Relaxed structures from a DFT study of Pd on Ru's site at the prismatic ⟨a⟩ edge dislocation in Ru (P63/mmc)

They can include metastable forms and reference structures, such as a clean host or a free molecule. Learned potentials proposed many of the starting structures, and made any amorphous part.

The defect in the dipole's cell (PdRu647), relaxed in PBEsol with the first 418 atoms held:
648
Lattice="36.5623 0 0 1.2785 27.9945 0 0 0 8.4954" pbc="T T T"
Ru 16.396 1.511 0.001
Ru 13.59 1.647 0.001
Ru 35.95 1.571 0.001
Ru 2.203 1.706 0.001
Ru 5.069 1.844 0.001
Ru 10.767 1.772 0.001
Ru 7.897 1.909 0.001
Ru 20.654 3.629 0.001
Ru 17.89 3.741 0.001
Ru 31.65 3.666 0.001
Ru 34.426 3.784 0.001
Ru 0.657 3.914 0.001
Ru 15.121 3.865 0.001
Ru 12.313 3.998 0.001
Ru 3.474 4.056 0.001
Ru 9.509 4.143 0.001
Ru 6.395 4.243 0.001
Ru 22.066 5.915 0.001
Ru 24.777 5.869 0.001
Ru 27.488 5.876 0.001
Ru 30.207 5.932 0.001
Ru 19.352 6 0.001
Ru 32.933 6.026 0.001
Ru 16.627 6.112 0.001
Ru 35.669 6.143 0.001
Ru 13.882 6.231 0.001
Ru 1.887 6.271 0.001
Ru 4.671 6.44 0
Ru 8.126 6.424 0.002
Ru 11.076 6.373 0.001
Ru 23.445 8.224 0.001
Ru 26.122 8.202 0.002
Ru 28.802 8.229 0.001
Ru 20.774 8.295 0.001
Ru 31.477 8.304 0.001
Ru 18.115 8.397 0.001
Ru 34.137 8.417 0.001
Ru 15.479 8.521 0.001
Ru 36.764 8.554 0.001
Ru 2.775 8.739 0.001
Ru 12.884 8.674 0.001
Ru 5.314 8.927 0
Ru 10.343 8.872 0.001
Ru 7.816 8.973 0
Ru 24.787 10.545 0.002
Ru 27.44 10.544 0.001
Ru 22.142 10.601 0.001
Ru 30.089 10.6 0.002
Ru 19.509 10.702 0.001
Ru 32.725 10.705 0.001
Ru 16.89 10.828 0.001
Ru 35.343 10.842 0.001
Ru 1.378 11.002 0.001
Ru 14.286 10.968 0.001
Ru 11.699 11.111 0
Ru 3.963 11.15 0
Ru 9.12 11.232 0
Ru 6.54 11.268 0
Ru 20.863 13.015 0.002
Ru 18.256 13.143 0.001
Ru 33.964 13.14 0.001
Ru 15.657 13.281 0.001
Ru 36.562 13.297 0.001
Ru 2.6 13.446 0.001
Ru 13.059 13.422 0.001
Ru 10.453 13.534 0
Ru 5.211 13.555 0
Ru 7.834 13.588 0
Ru 17.01 15.596 0.001
Ru 1.245 15.732 0.001
Ru 14.404 15.726 0.001
Ru 3.868 15.844 0.001
Ru 11.784 15.834 0.001
Ru 6.508 15.903 0
Ru 9.151 15.898 0
Ru 15.769 18.034 0.001
Ru 2.503 18.141 0.001
Ru 13.133 18.141 0.001
Ru 5.159 18.216 0.001
Ru 7.822 18.243 0
Ru 10.483 18.217 0.001
Ru 14.523 20.439 0.001
Ru 3.776 20.514 0.001
Ru 11.845 20.524 0.001
Ru 6.469 20.566 0.001
Ru 9.158 20.57 0.001
Ru 15.982 22.708 0.001
Ru 2.343 22.786 0.001
Ru 13.249 22.813 0.001
Ru 5.077 22.868 0.001
Ru 7.804 22.904 0.001
Ru 10.526 22.884 0.001
Ru 3.651 25.136 0.001
Ru 14.694 25.067 0.001
Ru 6.417 25.216 0.001
Ru 9.171 25.229 0.001
Ru 11.925 25.176 0.001
Ru 16.175 27.292 0.001
Ru 2.173 27.36 0.001
Ru 13.38 27.418 0.001
Ru 4.981 27.483 0.001
Ru 10.567 27.534 0.001
Ru 7.786 27.562 0.001
Ru 14.957 0.839 2.125
Ru 0.827 0.902 2.125
Ru 3.659 1.037 2.125
Ru 12.157 0.965 2.125
Ru 6.496 1.134 2.125
Ru 9.307 1.102 2.125
Ru 19.245 2.928 2.125
Ru 16.472 3.05 2.125
Ru 33.07 2.978 2.125
Ru 35.86 3.106 2.125
Ru 2.108 3.243 2.125
Ru 13.678 3.187 2.125
Ru 10.872 3.315 2.124
Ru 4.968 3.399 2.125
Ru 7.934 3.515 2.124
Ru 23.413 5.112 2.125
Ru 26.134 5.093 2.125
Ru 28.861 5.13 2.125
Ru 20.689 5.183 2.125
Ru 31.595 5.213 2.125
Ru 17.957 5.288 2.125
Ru 34.339 5.323 2.125
Ru 0.541 5.446 2.125
Ru 15.217 5.404 2.125
Ru 12.43 5.527 2.125
Ru 3.346 5.568 2.125
Ru 6.318 5.638 2.125
Ru 9.603 5.611 2.124
Ru 24.779 7.427 2.125
Ru 27.469 7.432 2.125
Ru 22.092 7.472 2.125
Ru 30.161 7.484 2.125
Ru 19.414 7.556 2.125
Ru 32.845 7.577 2.125
Ru 16.748 7.666 2.125
Ru 35.508 7.695 2.125
Ru 1.57 7.84 2.125
Ru 14.112 7.795 2.125
Ru 4.108 8.04 2.125
Ru 6.596 8.019 2.122
Ru 11.534 7.96 2.124
Ru 9.025 8.075 2.125
Ru 23.453 9.779 2.125
Ru 26.115 9.755 2.125
Ru 28.778 9.782 2.125
Ru 20.803 9.855 2.125
Ru 31.433 9.858 2.125
Ru 18.169 9.961 2.125
Ru 34.069 9.974 2.125
Ru 15.552 10.085 2.125
Ru 36.681 10.11 2.125
Ru 12.957 10.219 2.124
Ru 2.706 10.267 2.124
Ru 5.28 10.43 2.124
Ru 10.38 10.374 2.124
Ru 7.823 10.495 2.124
Ru 22.152 12.162 2.125
Ru 19.533 12.269 2.125
Ru 32.691 12.267 2.125
Ru 16.926 12.399 2.125
Ru 35.298 12.409 2.125
Ru 14.328 12.541 2.125
Ru 1.331 12.571 2.125
Ru 3.927 12.704 2.124
Ru 11.735 12.678 2.124
Ru 6.529 12.803 2.124
Ru 9.135 12.777 2.124
Ru 18.28 14.714 2.125
Ru 15.679 14.852 2.125
Ru 36.534 14.86 2.125
Ru 2.579 14.997 2.124
Ru 13.073 14.981 2.124
Ru 5.198 15.096 2.124
Ru 7.83 15.126 2.124
Ru 10.457 15.081 2.124
Ru 17.046 17.167 2.125
Ru 1.212 17.295 2.125
Ru 14.427 17.294 2.125
Ru 3.847 17.399 2.124
Ru 11.796 17.395 2.124
Ru 6.497 17.454 2.124
Ru 9.149 17.451 2.124
Ru 15.822 19.598 2.125
Ru 2.46 19.695 2.125
Ru 13.163 19.7 2.124
Ru 5.136 19.769 2.124
Ru 7.815 19.795 2.124
Ru 10.493 19.772 2.124
Ru 14.585 21.995 2.125
Ru 3.73 22.066 2.125
Ru 6.45 22.121 2.124
Ru 9.16 22.127 2.124
Ru 11.872 22.081 2.124
Ru 2.289 24.333 2.125
Ru 16.049 24.255 2.125
Ru 5.052 24.422 2.124
Ru 10.537 24.442 2.125
Ru 13.284 24.367 2.125
Ru 7.796 24.463 2.124
Ru 17.544 26.485 2.125
Ru 14.748 26.611 2.125
Ru 37.363 26.559 2.125
Ru 3.606 26.682 2.125
Ru 11.949 26.733 2.125
Ru 6.4 26.777 2.125
Ru 9.174 26.795 2.124
Ru 16.396 1.511 4.249
Ru 13.59 1.647 4.249
Ru 35.95 1.571 4.249
Ru 2.203 1.706 4.249
Ru 5.069 1.844 4.248
Ru 10.767 1.772 4.249
Ru 7.897 1.909 4.248
Ru 20.654 3.629 4.249
Ru 17.89 3.741 4.249
Ru 31.65 3.666 4.249
Ru 34.426 3.784 4.249
Ru 0.657 3.914 4.249
Ru 15.121 3.864 4.249
Ru 12.313 3.998 4.249
Ru 3.474 4.056 4.248
Ru 9.509 4.143 4.249
Ru 6.395 4.243 4.249
Ru 22.066 5.915 4.249
Ru 24.777 5.869 4.249
Ru 27.488 5.876 4.249
Ru 30.207 5.932 4.249
Ru 19.352 6 4.249
Ru 32.933 6.026 4.249
Ru 16.627 6.112 4.249
Ru 35.669 6.143 4.249
Ru 13.882 6.231 4.248
Ru 1.887 6.271 4.248
Ru 4.671 6.439 4.248
Ru 8.126 6.424 4.25
Ru 11.076 6.373 4.249
Ru 23.445 8.224 4.249
Ru 26.122 8.202 4.249
Ru 28.802 8.229 4.249
Ru 20.774 8.295 4.249
Ru 31.477 8.304 4.249
Ru 18.115 8.397 4.249
Ru 34.137 8.417 4.249
Ru 15.479 8.521 4.249
Ru 36.764 8.554 4.249
Ru 2.775 8.739 4.248
Ru 12.884 8.674 4.248
Ru 5.314 8.927 4.248
Ru 10.343 8.872 4.249
Ru 7.816 8.973 4.247
Ru 24.787 10.545 4.249
Ru 27.44 10.544 4.249
Ru 22.142 10.601 4.249
Ru 30.089 10.6 4.249
Ru 19.509 10.702 4.249
Ru 32.725 10.705 4.249
Ru 16.89 10.828 4.249
Ru 35.343 10.842 4.249
Ru 1.378 11.002 4.248
Ru 14.286 10.968 4.249
Ru 11.699 11.111 4.248
Ru 3.963 11.15 4.248
Ru 9.12 11.232 4.248
Ru 6.54 11.268 4.248
Ru 20.863 13.015 4.249
Ru 18.256 13.143 4.249
Ru 33.964 13.14 4.249
Ru 15.657 13.281 4.249
Ru 36.562 13.297 4.249
Ru 2.6 13.446 4.248
Ru 13.059 13.422 4.248
Ru 10.453 13.534 4.248
Ru 5.211 13.555 4.248
Ru 7.834 13.588 4.248
Ru 17.01 15.596 4.249
Ru 1.245 15.732 4.248
Ru 14.404 15.726 4.248
Ru 3.868 15.844 4.248
Ru 11.784 15.834 4.248
Ru 6.508 15.903 4.248
Ru 9.151 15.898 4.248
Ru 15.769 18.034 4.249
Ru 2.503 18.141 4.248
Ru 13.133 18.141 4.248
Ru 5.159 18.216 4.248
Ru 7.822 18.243 4.248
Ru 10.483 18.217 4.248
Ru 14.523 20.439 4.248
Ru 3.776 20.514 4.248
Ru 11.845 20.524 4.248
Ru 6.469 20.566 4.248
Ru 9.158 20.57 4.248
Ru 15.982 22.708 4.249
Ru 2.343 22.786 4.249
Ru 13.249 22.813 4.248
Ru 5.077 22.868 4.248
Ru 7.804 22.904 4.248
Ru 10.526 22.884 4.248
Ru 3.651 25.136 4.249
Ru 14.694 25.067 4.249
Ru 6.417 25.216 4.248
Ru 9.171 25.229 4.248
Ru 11.925 25.176 4.248
Ru 16.175 27.292 4.249
Ru 2.173 27.36 4.249
Ru 13.38 27.418 4.249
Ru 4.981 27.483 4.249
Ru 10.567 27.534 4.248
Ru 7.786 27.562 4.248
Ru 14.957 0.839 6.372
Ru 0.827 0.902 6.372
Ru 3.659 1.037 6.372
Ru 12.157 0.965 6.373
Ru 6.496 1.134 6.372
Ru 9.307 1.102 6.372
Ru 19.245 2.928 6.373
Ru 16.472 3.05 6.373
Ru 33.07 2.978 6.373
Ru 35.86 3.106 6.372
Ru 2.108 3.243 6.372
Ru 13.678 3.187 6.373
Ru 10.872 3.315 6.372
Ru 4.968 3.399 6.372
Ru 7.934 3.515 6.372
Ru 23.413 5.112 6.373
Ru 26.134 5.093 6.373
Ru 28.861 5.13 6.373
Ru 20.689 5.183 6.373
Ru 31.595 5.213 6.373
Ru 17.957 5.288 6.373
Ru 34.339 5.323 6.372
Ru 0.541 5.446 6.372
Ru 15.217 5.404 6.373
Ru 12.43 5.527 6.373
Ru 3.346 5.568 6.373
Ru 6.318 5.638 6.373
Ru 9.602 5.611 6.372
Ru 24.779 7.427 6.373
Ru 27.469 7.432 6.373
Ru 22.092 7.472 6.373
Ru 30.161 7.484 6.373
Ru 19.414 7.556 6.373
Ru 32.845 7.577 6.372
Ru 16.748 7.666 6.373
Ru 35.508 7.695 6.373
Ru 1.57 7.84 6.373
Ru 14.112 7.795 6.372
Ru 4.108 8.04 6.372
Ru 6.596 8.019 6.37
Ru 11.534 7.96 6.372
Ru 9.025 8.075 6.372
Ru 23.453 9.779 6.373
Ru 26.115 9.755 6.373
Ru 28.778 9.782 6.373
Ru 20.803 9.855 6.373
Ru 31.433 9.858 6.373
Ru 18.169 9.961 6.373
Ru 34.069 9.974 6.373
Ru 15.552 10.085 6.372
Ru 36.681 10.11 6.372
Ru 12.957 10.219 6.372
Ru 2.706 10.267 6.372
Ru 5.28 10.43 6.371
Ru 10.38 10.374 6.372
Ru 7.823 10.495 6.371
Ru 22.152 12.162 6.373
Ru 19.533 12.269 6.373
Ru 32.691 12.267 6.373
Ru 16.926 12.399 6.372
Ru 35.298 12.409 6.372
Ru 14.328 12.541 6.372
Ru 1.331 12.571 6.372
Ru 3.927 12.704 6.372
Ru 11.735 12.678 6.372
Ru 6.529 12.803 6.371
Ru 9.135 12.777 6.371
Ru 18.28 14.714 6.372
Ru 15.679 14.852 6.372
Ru 36.534 14.86 6.372
Ru 2.579 14.997 6.372
Ru 13.073 14.981 6.372
Ru 5.198 15.096 6.371
Ru 7.83 15.126 6.372
Ru 10.457 15.081 6.371
Ru 17.046 17.167 6.372
Ru 1.212 17.295 6.372
Ru 14.427 17.294 6.372
Ru 3.847 17.399 6.372
Ru 11.796 17.395 6.372
Ru 6.497 17.454 6.372
Ru 9.149 17.451 6.372
Ru 15.822 19.598 6.372
Ru 2.46 19.695 6.372
Ru 13.163 19.7 6.372
Ru 5.136 19.769 6.372
Ru 7.815 19.795 6.372
Ru 10.493 19.772 6.372
Ru 14.585 21.995 6.372
Ru 3.73 22.066 6.372
Ru 6.45 22.121 6.372
Ru 9.16 22.127 6.372
Ru 11.872 22.081 6.372
Ru 2.289 24.333 6.372
Ru 16.049 24.255 6.372
Ru 5.052 24.422 6.372
Ru 10.537 24.442 6.372
Ru 13.284 24.367 6.372
Ru 7.796 24.463 6.372
Ru 17.544 26.485 6.372
Ru 14.748 26.611 6.372
Ru 37.363 26.559 6.372
Ru 3.606 26.682 6.372
Ru 11.949 26.733 6.372
Ru 6.4 26.777 6.372
Ru 9.174 26.795 6.372
Ru 24.764 1.207 0.001
Ru 27.538 1.224 0.001
Ru 21.98 1.271 0.001
Ru 30.337 1.317 0.001
Ru 19.19 1.385 0.001
Ru 33.136 1.438 0.001
Ru 26.142 3.535 0.001
Ru 23.401 3.554 0.001
Ru 28.887 3.575 0.001
Ru 23.479 12.917 0.002
Ru 26.107 12.87 0.002
Ru 28.738 12.901 0.002
Ru 31.358 12.999 0.001
Ru 24.801 15.215 0.002
Ru 27.408 15.197 0.002
Ru 22.202 15.32 0.002
Ru 30.013 15.283 0.002
Ru 32.607 15.427 0.001
Ru 19.609 15.454 0.001
Ru 35.201 15.589 0.001
Ru 26.119 17.519 0.002
Ru 23.56 17.624 0.002
Ru 28.668 17.56 0.002
Ru 31.234 17.729 0.002
Ru 20.982 17.777 0.001
Ru 18.386 17.91 0.001
Ru 33.82 17.886 0.001
Ru 36.431 18.026 0.001
Ru 24.922 19.945 0.002
Ru 27.366 19.882 0.004
Ru 22.403 20.035 0.001
Ru 29.832 19.969 0.001
Ru 19.827 20.2 0.001
Ru 32.375 20.154 0.001
Ru 17.19 20.328 0.001
Ru 34.992 20.304 0.001
Ru 1.092 20.422 0.001
Ru 24.345 22.38 0.001
Pd 27.509 22.355 -0.001
Ru 30.621 22.414 0.001
Ru 21.512 22.473 0.001
Ru 18.721 22.591 0.001
Ru 33.38 22.553 0.001
Ru 36.163 22.676 0.001
Ru 25.931 24.541 0.001
Ru 28.989 24.6 0.001
Ru 23.074 24.683 0.001
Ru 20.253 24.809 0.001
Ru 31.821 24.757 0.001
Ru 17.468 24.945 0.001
Ru 34.643 24.889 0.001
Ru 37.429 25.021 0.001
Ru 24.635 26.9 0.001
Ru 27.439 26.855 0.001
Ru 21.78 27.03 0.001
Ru 30.261 26.951 0.001
Ru 33.111 27.093 0.001
Ru 18.98 27.158 0.001
Ru 35.92 27.227 0.001
Ru 26.152 0.439 2.124
Ru 23.364 0.471 2.123
Ru 28.956 0.516 2.122
Ru 20.557 0.58 2.123
Ru 31.765 0.636 2.124
Ru 17.762 0.705 2.125
Ru 34.577 0.77 2.125
Ru 22.013 2.824 2.125
Ru 24.768 2.771 2.125
Ru 27.522 2.784 2.125
Ru 30.288 2.862 2.125
Ru 24.785 12.099 2.126
Ru 27.429 12.095 2.125
Ru 30.069 12.153 2.125
Ru 26.103 14.408 2.124
Ru 28.727 14.441 2.125
Ru 23.484 14.463 2.126
Ru 31.338 14.549 2.126
Ru 20.878 14.574 2.125
Ru 33.938 14.7 2.125
Ru 27.4 16.728 2.128
Ru 24.819 16.765 2.124
Ru 29.979 16.84 2.126
Ru 22.24 16.887 2.125
Ru 19.651 17.028 2.125
Ru 32.562 16.996 2.125
Ru 35.158 17.155 2.125
Ru 26.124 19.023 2.127
Ru 23.598 19.127 2.12
Ru 28.633 19.059 2.129
Ru 21.055 19.322 2.126
Ru 31.168 19.252 2.124
Ru 33.739 19.442 2.126
Ru 18.46 19.474 2.125
Ru 36.363 19.583 2.125
Ru 22.851 21.623 2.123
Ru 29.227 21.56 2.146
Ru 32.054 21.719 2.131
Ru 20.056 21.766 2.124
Ru 17.31 21.882 2.124
Ru 34.826 21.858 2.124
Ru 1.005 21.972 2.125
Ru 24.426 23.853 2.125
Ru 30.459 23.93 2.123
Ru 21.623 24.002 2.124
Ru 18.816 24.13 2.124
Ru 33.275 24.086 2.127
Ru 36.074 24.213 2.124
Ru 26.024 26.106 2.129
Ru 23.172 26.227 2.125
Ru 28.873 26.153 2.125
Ru 20.345 26.349 2.124
Ru 31.726 26.29 2.126
Ru 34.551 26.425 2.125
Ru 25.803 21.567 2.216
Ru 27.514 23.801 2.161
Ru 24.764 1.207 4.249
Ru 27.539 1.223 4.248
Ru 21.983 1.269 4.248
Ru 30.335 1.317 4.249
Ru 19.19 1.385 4.249
Ru 33.136 1.438 4.249
Ru 26.142 3.536 4.249
Ru 23.401 3.555 4.249
Ru 28.888 3.576 4.249
Ru 23.479 12.916 4.249
Ru 26.106 12.87 4.249
Ru 28.739 12.9 4.25
Ru 31.357 13 4.249
Ru 24.802 15.22 4.25
Ru 27.408 15.192 4.25
Ru 22.202 15.318 4.249
Ru 30.012 15.289 4.249
Ru 32.607 15.426 4.249
Ru 19.61 15.454 4.249
Ru 35.201 15.589 4.249
Ru 26.117 17.5 4.25
Ru 23.559 17.625 4.249
Ru 28.66 17.555 4.25
Ru 31.234 17.727 4.249
Ru 20.982 17.776 4.249
Ru 18.386 17.91 4.249
Ru 33.82 17.887 4.249
Ru 36.431 18.025 4.249
Ru 24.918 19.909 4.248
Ru 22.409 20.038 4.249
Ru 29.833 19.953 4.248
Ru 19.827 20.202 4.248
Ru 32.371 20.152 4.249
Ru 17.19 20.329 4.249
Ru 34.992 20.304 4.249
Ru 1.092 20.422 4.249
Ru 24.314 22.388 4.248
Ru 27.579 22.388 4.247
Ru 30.58 22.422 4.248
Ru 21.504 22.471 4.248
Ru 18.719 22.591 4.249
Ru 33.392 22.553 4.249
Ru 36.16 22.676 4.249
Ru 25.965 24.515 4.249
Ru 28.981 24.608 4.248
Ru 23.071 24.688 4.248
Ru 20.254 24.81 4.248
Ru 31.815 24.752 4.249
Ru 17.467 24.945 4.248
Ru 34.643 24.892 4.249
Ru 37.429 25.02 4.249
Ru 24.623 26.907 4.248
Ru 27.44 26.866 4.248
Ru 21.777 27.033 4.248
Ru 30.274 26.964 4.249
Ru 33.11 27.093 4.249
Ru 18.98 27.158 4.249
Ru 35.921 27.228 4.249
Ru 27.351 19.992 4.254
Ru 25.803 21.566 6.276
Ru 27.515 23.801 6.333
Ru 26.152 0.439 6.374
Ru 23.364 0.471 6.374
Ru 28.956 0.516 6.375
Ru 20.557 0.58 6.374
Ru 31.765 0.636 6.373
Ru 17.762 0.704 6.372
Ru 34.577 0.77 6.373
Ru 22.013 2.824 6.372
Ru 24.768 2.77 6.372
Ru 27.522 2.784 6.372
Ru 30.288 2.862 6.373
Ru 24.785 12.099 6.373
Ru 27.429 12.094 6.373
Ru 30.069 12.153 6.373
Ru 26.103 14.408 6.375
Ru 28.727 14.441 6.374
Ru 23.484 14.463 6.373
Ru 31.338 14.549 6.373
Ru 20.878 14.574 6.373
Ru 33.938 14.701 6.373
Ru 27.4 16.728 6.371
Ru 24.819 16.765 6.375
Ru 29.979 16.84 6.373
Ru 22.24 16.886 6.373
Ru 19.651 17.028 6.373
Ru 32.562 16.995 6.373
Ru 35.158 17.155 6.373
Ru 26.124 19.023 6.373
Ru 23.598 19.127 6.377
Ru 28.633 19.059 6.371
Ru 21.055 19.322 6.372
Ru 31.169 19.252 6.374
Ru 33.739 19.441 6.372
Ru 18.46 19.474 6.372
Ru 36.363 19.583 6.373
Ru 22.851 21.623 6.373
Ru 29.226 21.56 6.351
Ru 32.054 21.719 6.367
Ru 20.056 21.766 6.373
Ru 17.31 21.882 6.373
Ru 34.826 21.858 6.374
Ru 1.005 21.972 6.372
Ru 24.427 23.853 6.371
Ru 30.459 23.93 6.374
Ru 21.623 24.001 6.372
Ru 18.816 24.13 6.372
Ru 33.275 24.086 6.37
Ru 36.074 24.214 6.373
Ru 26.025 26.106 6.368
Ru 23.172 26.227 6.371
Ru 28.872 26.153 6.372
Ru 20.345 26.349 6.372
Ru 31.726 26.29 6.371
Ru 34.551 26.425 6.372
